Relaxed structures: amorphous SiO2/HfO2 with an oxide layer of 75% Mo and 25% Ra

Each slab has the added oxide between SiO2 below and HfO2 above. Learned potentials melted, quenched and relaxed it. DFT then relaxed only its middle, for up to 12 steps.

A slab (Hf24Mo6O116Ra2Si24), relaxed in r2SCAN:
172
Lattice="10.5 0 0 0 10.5 0 0 0 31" pbc="T T F"
O 3.696 0.195 5.412
O 1.957 2.213 5.449
O 0.95 10.071 5.498
O 6.264 9.827 5.612
O 7.103 7.134 5.785
O 8.821 9.131 5.794
Si 2.177 0.62 5.872
O 6.562 4.452 5.88
O 9.173 5.46 5.875
O 1.336 4.87 5.965
O 0.394 7.495 6.126
O 3.919 3.954 6.224
Si 7.304 8.705 6.24
Si 5.102 0.3 6.268
Si 2.313 3.588 6.316
Si 7.601 5.665 6.322
Si 10.387 9.056 6.282
O 5.554 1.892 6.388
Si 0.138 5.901 6.476
Si 5.445 3.518 6.682
O 2.238 0.575 7.48
O 10.259 9.547 7.825
O 4.855 10.169 7.752
O 2.057 3.175 7.863
O 7.612 5.646 7.944
O 6.982 8.707 7.853
O 0.058 5.784 8.091
O 5.776 3.847 8.272
Si 1.889 1.726 8.547
Si 5.565 8.991 8.618
O 4.657 7.613 8.657
O 0.335 1.472 8.944
Si 6.919 4.729 9.076
O 2.113 6.952 9.083
Si 10.296 10.442 9.154
Si 0.844 6.008 9.47
O 3.021 1.48 9.636
Si 3.611 6.942 9.698
O 8.855 0.15 9.909
O 7.995 3.795 9.857
O 5.798 9.445 10.134
O 1.426 4.625 10.164
O 3.872 5.385 10.165
O 6.472 5.83 10.21
O 0.82 9.764 10.223
O 10.375 6.689 10.573
Si 2.798 4.533 11.03
O 3.59 7.769 11.075
Si 3.333 1.519 11.201
Si 8.62 0.577 11.477
O 4.795 0.948 11.529
O 3.379 3.104 11.518
Si 8.324 3.697 11.465
Si 5.712 10.111 11.603
O 8.506 2.155 11.771
Si 6.78 5.934 11.817
Si 0.94 10.187 11.794
O 9.629 4.567 11.93
O 2.103 0.81 11.957
Si 9.767 6.202 12.011
O 7.238 10.436 12.028
O 8.203 6.727 12.114
O 9.959 0.137 12.278
O 7.059 4.38 12.258
O 2.516 5.103 12.535
O 5.473 6.554 12.542
Si 4.292 7.69 12.536
O 1.397 8.963 12.675
O 4.977 9.15 12.673
O 0.299 6.694 13.187
O 3.115 7.351 13.611
Si 1.493 7.739 13.692
O 1.63 2.672 13.983
Mo 2.614 4.028 14.09
O 6.812 8.317 14.27
O 4.27 3.514 14.765
O 9.359 8.906 15.01
O 1.337 8.192 15.23
O 1.946 4.986 15.342
Mo 7.761 8.5 15.644
O 4.005 9.013 15.957
O 4.659 1.191 16.175
O 6.925 2.707 16.243
O 9.878 3.74 16.307
Mo 5.336 3.32 16.379
O 7.766 6.866 16.351
O 0.477 0.134 16.477
O 6.818 9.916 16.542
O 5.615 5.1 16.645
O 0.058 6.589 16.705
Mo 0.272 8.956 16.676
Mo 4.949 10.101 16.86
Ra 3.114 6.577 17.271
Mo 10.153 5.038 17.407
O 9.197 8.922 17.567
Ra 8.786 1.45 17.893
O 4.706 3.074 17.97
O 5.489 7.736 17.996
O 1.457 8.619 18.011
Hf 6.786 6.204 18.067
O 8.638 5.212 18.328
O 1.029 4.568 18.488
O 4.419 10.089 18.555
O 6.237 4.969 19.504
O 6.665 2.136 19.813
O 0.109 2.231 19.789
O 3.415 4.774 19.823
O 7.171 7.304 19.832
O 7.057 9.867 19.765
O 3.335 7.673 19.898
Hf 5.361 8.621 19.92
O 10.312 9.96 19.895
O 3.349 2.171 19.969
O 10.321 7.326 19.953
Hf 1.72 3.399 20.134
Hf 1.452 8.591 20.148
Hf 5.095 3.402 20.172
Hf 8.704 8.76 20.307
Hf 6.928 0.9 21.345
O 8.616 4.949 21.333
O 1.886 10.172 21.263
O 5.003 10.16 21.251
Hf 10.308 0.997 21.381
O 1.432 4.928 21.401
Hf 6.88 5.905 21.409
Hf 3.413 6.114 21.35
Hf 3.437 0.878 21.502
Hf 10.224 6.027 21.513
O 5.125 4.838 21.738
O 5.208 7.408 21.672
O 8.627 10.158 21.716
O 8.637 2.097 21.879
O 1.613 2.209 21.909
O 5.151 2.172 21.909
O 1.634 7.439 21.866
O 8.618 7.472 21.929
O 3.375 1.04 23.534
O 6.88 1.04 23.534
O 10.378 1.04 23.535
O 3.383 6.291 23.534
O 6.884 6.29 23.531
O 10.38 6.289 23.533
O 3.384 3.568 23.734
O 6.886 3.569 23.731
O 10.383 3.568 23.733
O 3.383 8.819 23.729
O 6.881 8.818 23.726
O 10.383 8.818 23.729
Hf 1.632 2.456 24.02
Hf 5.135 2.458 24.019
Hf 8.633 2.455 24.02
Hf 1.633 7.707 24.016
Hf 5.132 7.706 24.014
Hf 8.632 7.706 24.013
Hf 3.384 5.042 25.121
Hf 6.886 5.045 25.119
Hf 10.383 5.042 25.12
Hf 3.381 10.293 25.119
Hf 6.881 10.291 25.118
Hf 10.381 10.292 25.119
O 1.63 1.088 25.493
O 5.129 1.089 25.491
O 8.631 1.089 25.495
O 1.632 3.896 25.548
O 5.136 3.898 25.545
O 8.634 3.899 25.545
O 1.633 6.337 25.489
O 5.135 6.338 25.488
O 8.632 6.341 25.492
O 1.631 9.147 25.541
O 5.132 9.146 25.542
O 8.63 9.148 25.538

A slab (Hf24Mo6O116Ra2Si24), relaxed in r2SCAN:
172
Lattice="10.5 0 0 0 10.5 0 0 0 31" pbc="T T F"
O 8.274 3.358 5.418
O 6.327 1.685 5.499
O 5.627 4.313 5.733
O 10.084 5.055 5.827
O 4.597 10.316 5.859
O 1.891 0.118 5.958
Si 6.782 3.162 5.99
O 0.167 2.249 6.132
Si 9.652 3.538 6.274
O 1.067 7.062 6.28
O 9.02 7.674 6.299
O 9.786 10.264 6.259
Si 5.993 0.391 6.427
O 7.184 9.766 6.361
O 3.271 8.268 6.499
O 3.303 5.57 6.574
Si 10.114 6.482 6.637
Si 3.222 9.884 6.579
Si 0.534 0.724 6.661
Si 8.67 9.215 6.79
Si 4.653 4.762 6.999
Si 2.508 6.942 6.991
O 6.888 3.154 7.618
O 4.352 3.371 7.835
O 9.363 3.619 7.857
O 5.704 0.952 7.951
O 5.41 5.811 7.965
O 3.261 10.345 8.131
O 9.987 6.098 8.229
O 0.81 0.624 8.291
Si 5.638 2.513 8.424
O 8.748 9.251 8.411
O 2.224 7.022 8.584
Si 9.175 4.836 8.896
O 6.569 7.898 8.909
Si 2.168 0.381 9.181
O 7.698 5.417 9.16
Si 6.348 6.304 9.165
Si 7.735 8.854 9.612
O 2.759 4.657 9.711
Si 3.227 6.23 9.78
O 2.673 1.872 9.893
O 5.91 2.29 9.979
O 4.926 6.29 10.113
O 7.207 10.272 10.195
O 9.292 4.122 10.349
O 1.77 9.904 10.412
Si 2.8 3.334 10.713
O 8.462 7.939 10.789
Si 6.656 1.141 10.891
O 2.766 6.952 11.135
O 0.116 1.461 11.523
O 7.882 2.022 11.498
O 4.201 3.557 11.553
Si 8.309 3.607 11.584
O 1.556 3.509 11.746
O 6.866 4.416 11.777
O 5.525 0.593 11.915
Mo 0.686 10.426 11.891
Si 9.219 8.013 12.255
O 4.524 8.572 12.303
Si 5.314 4.42 12.406
Si 3.71 7.163 12.448
O 9.571 9.594 12.365
O 0.145 7.28 12.498
O 4.742 5.926 12.667
O 9.397 3.821 12.767
Si 5.222 9.883 12.941
Si 0.522 3.757 12.979
O 1.684 0.06 13.234
O 8.271 7.43 13.437
O 2.585 7.291 13.602
O 6.643 9.445 13.605
O 1.003 5.129 13.655
Si 1.072 6.728 13.768
O 5.471 3.729 13.871
O 0.662 2.603 14.13
O 4.333 10.437 14.171
Mo 7.153 8.076 14.801
O 6.07 6.823 15.02
O 10.008 0.228 15.236
O 3.645 5.196 15.157
O 0.578 7.188 15.232
O 6.318 1.454 15.496
O 3.754 2.243 15.454
Mo 4.586 3.862 15.541
Mo 10.393 1.816 15.619
Mo 4.949 0.307 15.895
O 8.911 2.606 16.206
O 8.162 8.194 16.228
O 5.901 9.311 16.169
O 6.023 4.16 16.702
O 3.389 0.014 16.767
O 1.121 1.846 16.901
O 10.113 5.387 17.047
Mo 0.5 7.038 17.151
Hf 7.144 2.136 17.304
O 3.337 3.855 17.29
O 0.003 8.652 17.441
Hf 3.081 1.885 17.639
O 5.162 1.461 17.664
O 2.202 6.782 17.652
O 7.801 0.412 17.789
Hf 7.477 8.991 18.156
O 4.932 6.511 18.438
Hf 6.49 5.23 18.624
O 7.693 6.896 18.694
O 7.606 3.455 18.815
Hf 3.328 5.289 18.758
Hf 10.306 4.697 18.945
O 0.044 6.747 19.149
O 5.818 9.038 19.187
O 4.88 3.969 19.292
O 2.577 1.338 19.437
O 10.128 2.748 19.389
O 1.679 4.275 19.544
O 8.742 9.042 19.69
Ra 1.656 8.889 20.012
O 9.018 5.084 20.437
Hf 5.252 7.548 20.465
O 6.379 5.71 20.625
Hf 8.602 7.096 20.637
Hf 1.322 2.399 20.715
O 3.731 5.917 20.677
O 7.943 1.073 20.752
Hf 8.463 3.026 20.812
Ra 5.131 0.64 20.947
O 0.374 0.535 20.978
Hf 4.875 4.331 21.295
Hf 9.168 10.175 21.334
O 3.855 8.548 21.358
O 3.319 2.975 21.607
O 6.586 3.163 21.642
O 6.979 8.067 21.557
O 10.017 8.205 21.647
O 10.237 3.013 21.789
O 1.568 4.417 23.337
O 5.069 4.421 23.338
O 8.561 4.422 23.339
O 1.568 9.666 23.332
O 5.069 9.67 23.333
O 8.559 9.67 23.333
O 1.571 1.891 23.527
O 5.073 1.893 23.533
O 8.571 1.894 23.531
O 1.571 7.14 23.529
O 5.071 7.142 23.533
O 8.569 7.143 23.531
Hf 3.321 3.006 23.819
Hf 6.821 3.011 23.822
Hf 10.321 3.006 23.819
Hf 3.322 8.255 23.816
Hf 6.82 8.26 23.819
Hf 10.321 8.254 23.815
Hf 1.571 0.419 24.915
Hf 5.072 0.42 24.919
Hf 8.57 0.421 24.917
Hf 1.571 5.669 24.919
Hf 5.072 5.67 24.923
Hf 8.569 5.672 24.922
O 3.32 1.565 25.345
O 6.822 1.568 25.345
O 10.322 1.566 25.344
O 3.321 4.375 25.292
O 6.818 4.377 25.3
O 10.319 4.376 25.29
O 3.32 6.817 25.346
O 6.822 6.819 25.347
O 10.321 6.817 25.345
O 3.32 9.624 25.287
O 6.819 9.626 25.295
O 10.318 9.625 25.284

A slab (Hf24Mo6O116Ra2Si24), relaxed in r2SCAN:
172
Lattice="10.5 0 0 0 10.5 0 0 0 31" pbc="T T F"
O 10.432 10.447 5.215
O 2.629 0.649 5.316
O 0.204 5.222 5.313
O 7.85 9.579 5.339
O 2.8 4.302 5.433
O 0.784 2.546 5.494
O 5.471 4.987 5.545
O 8.093 5.905 5.504
O 6.049 7.687 5.698
O 9.876 7.841 5.667
O 5.212 10.276 5.712
Si 1.084 0.961 5.797
Si 1.238 4.073 5.894
Si 9.383 9.387 5.908
O 4.524 2.376 6.029
Si 6.55 6.152 6.011
Si 9.622 6.257 6.014
Si 4.257 4.004 6.128
Si 6.425 9.243 6.096
Si 4.026 0.804 6.185
O 1.032 0.646 7.385
O 1.184 4.244 7.506
O 9.28 9.691 7.514
O 6.723 6.075 7.606
O 9.85 6.064 7.633
O 3.598 0.367 7.718
O 4.113 4.438 7.686
O 6.734 9.429 7.699
Si 2.177 0.593 8.507
Si 0.467 5.274 8.526
Si 8.024 10.09 8.462
O 7.815 1.216 8.552
O 5.628 2.714 8.832
Si 4.69 4.008 9.121
O 2.092 2.035 9.21
Si 6.684 6.18 9.221
O 1.565 6.176 9.279
O 10.18 4.319 9.534
Si 6.938 2.119 9.572
O 6.02 7.571 9.717
O 1.776 10.008 9.651
O 5.661 5.082 9.789
O 8.24 9.501 9.947
O 8.099 5.845 9.976
O 7.877 3.25 10.243
O 3.516 3.879 10.225
Si 8.881 4.489 10.459
Si 2.611 2.601 10.618
O 6.361 1.222 10.768
Si 2.052 6.596 10.778
O 3.644 6.901 10.817
O 4.467 9.411 10.796
Si 4.949 7.867 10.905
Si 1.285 9.522 11.139
O 3.631 1.512 11.217
O 1.245 7.927 11.151
Si 8.711 9.453 11.503
O 10.265 9.938 11.537
O 1.393 2.953 11.61
Si 3.9 0.045 11.823
O 9.583 4.396 11.94
O 1.568 5.504 11.853
O 8.399 7.967 12.103
O 2.394 10.045 12.227
Si 6.55 0.934 12.338
Si 0.687 4.235 12.348
O 5.742 7.664 12.311
O 7.826 10.459 12.426
O 7.258 5.585 12.746
O 5.138 0.308 12.869
Si 7.187 7.236 12.919
O 6.888 2.349 13.091
Mo 7.044 4.071 13.818
O 0.771 4.076 13.935
O 7.288 7.489 14.499
O 5.639 4.284 14.708
O 0.058 0.516 14.959
O 8.29 3.964 14.98
O 2.669 9.848 15.057
O 8.077 10.085 15.189
O 2.313 2.184 15.382
O 5.559 9.367 15.389
Mo 1.613 0.542 15.686
Hf 1.449 4.023 15.785
O 3.159 5.26 15.896
Mo 7.115 8.831 15.872
O 0.352 5.831 16.24
O 9.118 8.006 16.51
Ra 8.594 1.722 16.631
O 0.261 3.205 17.198
O 6.395 7.615 17.302
Mo 9.934 6.787 17.44
O 1.509 0.071 17.471
Mo 3.614 5.229 17.635
Ra 4.159 9.462 17.554
O 7.163 10.059 17.627
O 2.705 3.573 17.653
O 5.328 5.196 17.913
O 8.466 5.98 18.057
O 3.077 6.878 18.059
O 6.62 2.985 18.229
O 0.498 7.953 18.48
O 0.429 5.402 18.855
Hf 1.08 3.506 19.017
Hf 6.674 6.692 19.01
O 8.262 1.532 19.505
O 0.515 1.584 19.524
Hf 1.258 10.164 19.516
O 2.804 4.912 19.619
Hf 7.344 10.038 19.578
O 5.643 8.778 19.735
O 3.033 0.757 19.807
Hf 1.662 6.757 19.785
O 8.026 8.008 19.787
Mo 6.865 2.834 19.906
O 9.653 9.921 19.933
O 2.624 8.659 19.959
O 7.46 4.686 20.081
O 5.94 1.066 20.18
O 5.194 6.346 20.478
O 5.213 3.303 20.722
O 10.342 3.534 20.785
Hf 9.701 1.365 21.056
O 0.21 7.015 21.143
Hf 4.316 8.254 21.135
Hf 4.142 1.432 21.232
Hf 3.958 4.884 21.372
Hf 9.194 8.325 21.388
O 2.87 6.653 21.544
Hf 8.873 4.657 21.571
O 0.894 10.387 21.617
O 8.069 2.774 21.664
O 2.853 3.115 21.65
O 7.949 10.15 21.733
O 8.177 6.634 22.045
O 4.508 10.088 22.036
O 5.384 8.049 22.94
O 10.444 1.647 23.106
O 0.014 4.939 23.077
O 5.213 5.128 23.062
O 0.021 8.412 23.202
O 2.55 8.458 23.208
O 5.362 1.493 23.265
O 2.628 4.996 23.267
O 2.567 1.34 23.353
Hf 1.727 3.204 23.495
Hf 1.521 6.659 23.513
Hf 6.554 10.153 23.501
O 7.822 4.697 23.557
Hf 1.439 10.155 23.577
Hf 6.763 6.523 23.684
O 7.798 8.549 23.728
O 7.873 1.065 24.153
Hf 6.675 3.002 24.643
Hf 4.037 8.431 24.622
Hf 9.401 4.882 24.741
Hf 4.157 5.132 24.776
Hf 9.46 8.224 24.779
Hf 4.089 1.245 24.875
Hf 9.634 1.545 24.874
O 3.314 3.209 24.945
O 0.398 3.208 25.02
O 0.207 6.634 25.083
O 2.894 6.749 25.111
O 5.386 6.961 25.058
O 5.333 9.968 25.07
O 8.267 6.574 25.201
O 2.783 10.091 25.184
O 10.306 10.119 25.227
O 8.485 3.154 25.583
O 5.846 4.487 25.562
O 5.615 1.935 25.882

A slab (Hf24Mo6O116Ra2Si24), relaxed in r2SCAN:
172
Lattice="10.5 0 0 0 10.5 0 0 0 31" pbc="T T F"
O 8.019 7.15 5.378
O 6.321 9.27 5.484
O 5.318 6.712 5.63
O 8.17 0.663 5.833
O 4.869 4.063 5.771
O 5.598 1.404 6.005
O 0.346 6.641 6.025
Si 6.573 7.713 5.956
O 3.066 2.214 6.183
Si 6.651 0.181 6.27
O 2.818 5.676 6.277
O 0.367 1.914 6.422
Si 4.449 5.534 6.371
Si 9.285 6.987 6.417
Si 4.62 2.615 6.503
O 8.524 3.012 6.603
Si 9.27 1.555 6.699
O 1.88 10.378 6.749
Si 1.857 1.486 6.981
Si 1.638 6.504 7.027
O 9.398 8.479 7.069
O 8.886 5.684 7.299
O 2.342 7.92 7.347
O 6.735 7.722 7.576
Si 8.494 4.187 7.715
O 6.513 10.289 7.868
O 9.37 0.597 8.022
O 4.791 5.529 7.966
Si 1.972 9.331 7.982
O 4.869 2.918 8.105
Si 9.541 9.507 8.325
O 7.057 4.287 8.416
O 1.124 5.967 8.494
O 2.27 1.735 8.568
O 9.59 3.572 8.743
Si 6.81 8.898 8.686
Si 5.484 4.293 8.76
O 0.569 9.319 8.818
O 3.149 9.835 8.974
O 8.323 9.035 9.31
Si 2.891 0.753 9.718
O 5.688 8.717 9.801
Si 1.128 5.84 10.098
O 5.392 4.68 10.315
Si 9.734 3.514 10.365
O 4.218 1.274 10.482
O 2.486 5.111 10.647
O 10.382 4.975 10.694
O 1.12 7.335 10.743
O 0.189 2.302 10.813
O 1.826 0.393 10.863
O 8.374 3.194 11.163
Si 5.138 8.484 11.296
O 3.557 8.159 11.401
Si 0.58 0.995 11.67
Si 5.665 5.469 11.721
O 5.901 7.083 11.703
Si 4.934 1.02 11.929
O 6.185 2.038 12.021
Si 2.108 7.744 11.98
O 9.931 10.394 11.97
O 5.353 9.934 12.064
Si 2.821 5.047 12.248
Si 7.324 3.15 12.398
O 6.863 4.715 12.472
O 4.373 5.127 12.601
O 2.322 3.635 12.799
O 2.184 6.393 12.896
O 1.464 8.938 12.85
O 1.166 1.407 13.132
O 3.877 1.44 13.123
O 8.147 8.892 13.329
Mo 10.151 9.098 13.423
Si 2.511 2.205 13.509
O 7.863 2.812 13.874
O 10.152 7.36 13.877
O 5.667 7.973 14.499
O 0.59 4.823 14.769
Mo 7.258 8.413 14.842
O 10.261 9.901 14.882
O 2.338 2.512 15.124
O 8.203 7.034 15.546
O 9.989 2.176 15.634
Hf 7.966 3.122 15.832
Mo 0.781 3.348 15.764
Hf 10.119 6.372 15.764
O 7.309 9.839 15.89
O 1.266 7.598 16.142
O 6.516 4.431 16.36
O 9.329 4.434 16.558
O 7.461 1.82 17.141
O 2.249 10.16 17.198
O 1.234 3.821 17.366
Mo 2.072 8.485 17.508
O 4.06 4.788 17.611
O 10.079 6.402 17.756
O 6.209 6.84 17.787
Mo 5.718 5.115 17.872
Hf 7.467 10.472 17.877
O 3.635 7.833 17.953
O 8.725 8.988 18.128
O 5.79 9.692 18.234
O 10.045 2.519 18.731
Hf 9.765 4.588 18.773
Ra 3.005 2.282 18.936
O 6.382 3.814 18.983
O 1.009 8.292 18.965
Hf 9.543 7.708 19.249
Hf 5.304 8.118 19.371
O 0.819 0.498 19.845
O 0.798 5.165 19.812
O 8.528 5.978 19.771
O 8.203 0.781 19.888
O 5.069 6.108 19.876
O 5.179 1.388 20.047
Mo 10.23 1.724 20.381
Hf 6.838 2.414 20.444
O 3.941 9.101 20.436
O 8.729 3.493 20.577
O 6.513 9.042 20.866
O 9.432 8.633 21.02
O 3.286 3.949 21.054
O 0.821 2.855 21.202
Hf 4.803 0.051 21.52
Hf 1.513 4.819 21.626
Hf 4.763 5.18 21.605
Ra 1.616 8.885 21.581
Hf 8.123 9.977 21.627
O 6.364 3.833 21.703
Hf 8.182 5.175 21.668
O 9.671 0.91 22.017
O 3.131 0.785 22.123
O 6.65 0.984 22.122
O 2.956 6.242 22.139
O 10.079 5.842 22.153
O 6.583 6.29 22.178
O 1.283 4.918 23.784
O 4.779 4.92 23.787
O 8.288 4.922 23.786
O 1.278 10.17 23.779
O 4.788 10.171 23.78
O 8.283 10.172 23.779
O 1.287 2.198 23.967
O 4.782 2.199 23.972
O 8.284 2.198 23.973
O 1.284 7.444 23.977
O 4.783 7.446 23.974
O 8.281 7.447 23.975
Hf 3.033 1.08 24.258
Hf 6.533 1.081 24.261
Hf 10.035 1.079 24.259
Hf 3.033 6.327 24.269
Hf 6.532 6.33 24.266
Hf 10.033 6.328 24.269
Hf 1.286 3.662 25.365
Hf 4.782 3.663 25.367
Hf 8.286 3.663 25.366
Hf 1.283 8.914 25.364
Hf 4.784 8.915 25.363
Hf 8.283 8.918 25.364
O 3.029 4.954 25.743
O 6.533 4.957 25.737
O 10.038 4.956 25.744
O 3.031 10.204 25.726
O 6.535 10.21 25.735
O 10.032 10.208 25.734
O 3.033 2.51 25.793
O 6.533 2.516 25.788
O 10.037 2.513 25.786
O 3.035 7.764 25.795
O 6.532 7.767 25.793
O 10.031 7.766 25.792

A slab (Hf24Mo6O116Ra2Si24), relaxed in r2SCAN:
172
Lattice="10.5 0 0 0 10.5 0 0 0 31" pbc="T T F"
O 5.676 0.878 5.252
O 5.989 3.707 5.385
O 4.788 8.552 5.468
O 7.83 5.786 5.66
O 5.156 6.067 6.015
Si 5.959 2.256 6.135
O -0.001 6.681 6.107
O 2.629 6.923 6.147
Si 5.198 10.013 6.072
Si 6.423 5.077 6.161
Si 4.192 7.309 6.374
O 2.158 2.069 6.529
O 1.403 4.589 6.524
Si 8.938 6.659 6.515
O 8.448 8.192 6.508
O 8.978 0.225 6.743
O 3.774 10.405 6.741
O 7.445 2.252 6.758
Si 1.363 6.176 6.847
O 10.113 2.678 7.05
O 6.44 9.789 7.093
O 4.737 2.256 7.235
Si 1.163 3.161 7.211
Si 3.377 1.341 7.325
Si 8.029 9.513 7.301
Si 8.837 1.728 7.355
O 6.666 4.734 7.755
O 8.926 6.031 8.025
O 4.245 7.67 7.972
O 1.363 6.406 8.475
O 6.693 7.176 8.596
Si 7.486 5.762 8.709
O 2.813 1.052 8.822
O 1.645 3.34 8.766
O 8.263 9.516 8.911
O 8.643 1.626 8.963
Si 5.213 7.354 9.213
Si 2.515 2.411 9.791
Si 8.604 0.295 9.866
O 4.787 5.856 9.854
Si 0.956 6.719 9.982
O 0.172 8.123 9.958
O 3.871 3.272 10.091
O 7.714 5.184 10.132
O 5.299 8.366 10.452
O 10.041 0.03 10.617
O 0.021 5.599 10.7
Si 4.496 4.564 10.839
O 2.288 6.979 10.871
O 7.501 0.371 11.068
Si 10.187 9.01 11.198
O 1.793 2.191 11.251
O 5.884 4.132 11.58
Si 7.151 5.138 11.628
O 8.651 8.571 11.575
O 3.482 5.038 12.029
Si 5.615 7.867 11.983
O 6.61 6.595 12.081
Si 10.018 5.216 12.206
Si 7.697 9.722 12.211
Si 2.979 6.562 12.279
O 8.498 4.681 12.371
O 0.622 8.824 12.507
Si 1.278 2.66 12.743
O 0.577 4.107 12.704
O 4.215 7.524 12.655
O 6.313 9.111 12.738
O 9.991 6.524 13.141
O 0.073 1.686 13.309
O 8.598 10.287 13.429
O 1.989 6.753 13.524
Si 0.606 7.601 13.609
O 7.922 2.68 13.673
O 2.448 2.659 13.882
Mo 8.937 1.448 14.167
O 6.783 0.723 14.98
O 0.301 8.107 15.077
O 3.954 0.927 15.421
Mo 3.16 2.381 15.653
O 4.328 3.699 15.831
O 9.325 1.622 15.875
O 8.119 8.851 15.852
Mo 6.773 9.984 16.214
O 1.334 2.114 16.29
O 5.307 9.113 16.489
O 8.763 6.182 16.672
Hf 9.75 7.978 16.737
O 3.156 5.763 17.323
O 10.416 10.052 17.308
Mo 0.184 1.287 17.497
O 3.536 2.356 17.741
O 7.206 0.248 17.777
O 6.127 5.67 17.754
O 0.844 7.255 17.753
Hf 4.545 4.179 18.002
Mo 7.849 5.942 18.245
O 9.303 1.88 18.485
Mo 1.946 6.095 18.593
O 8.624 7.754 18.559
O 8.585 4.54 18.834
O 1.284 1.492 18.856
O 0.916 4.74 18.925
O 2.718 9.703 19.041
O 5.828 3.327 19.178
Ra 4.969 8.053 19.312
Hf 8.313 0.233 19.445
Hf 3.413 1.033 19.362
O 3.501 4.873 19.583
O 5.219 0.589 19.932
O 2.466 7.281 19.884
O 9.962 9.801 20.09
O 7.253 6.451 20.163
O 7.19 9.273 20.256
Hf 1.395 9.063 20.491
O 0.051 7.365 20.626
O 3.752 2.566 20.829
Ra 10.267 3.235 20.843
Hf 8.629 7.885 20.764
O 7.713 1.265 20.979
Hf 5.996 2.49 20.957
O 2.267 0.318 21.236
O 7.57 3.799 21.513
Hf 3.5 4.687 21.635
O 4.935 6.082 21.581
O 1.653 5.429 21.885
Hf 6.797 5.483 22.055
Hf 6.633 10.117 22.111
O 8.78 6.349 22.251
O 5.311 1.187 22.499
Hf 3.28 1.419 22.496
O 5.223 3.792 22.521
Hf 0.352 6.691 22.481
O 1.485 8.415 22.476
O 5.297 8.853 22.542
O 8.426 8.994 22.499
O 1.991 3.01 22.597
O 3.445 5.005 24.17
O 6.943 5.008 24.17
O 10.436 5.009 24.171
O 3.444 10.255 24.171
O 6.944 10.258 24.172
O 10.437 10.26 24.172
O 3.449 2.479 24.362
O 6.949 2.481 24.368
O 10.448 2.483 24.368
O 3.45 7.729 24.363
O 6.95 7.732 24.368
O 10.447 7.733 24.368
Hf 1.699 3.595 24.654
Hf 5.199 3.596 24.655
Hf 8.697 3.599 24.657
Hf 1.699 8.845 24.655
Hf 5.2 8.846 24.656
Hf 8.697 8.849 24.659
Hf 3.449 1.01 25.755
Hf 6.949 1.011 25.758
Hf 10.448 1.013 25.757
Hf 3.449 6.259 25.753
Hf 6.949 6.259 25.756
Hf 10.448 6.262 25.756
O 1.695 4.966 26.123
O 5.198 4.965 26.126
O 8.694 4.969 26.129
O 1.695 10.216 26.124
O 5.199 10.216 26.127
O 8.694 10.22 26.132
O 1.701 2.157 26.181
O 5.197 2.158 26.182
O 8.7 2.161 26.183
O 1.701 7.407 26.18
O 5.198 7.407 26.182
O 8.7 7.41 26.184
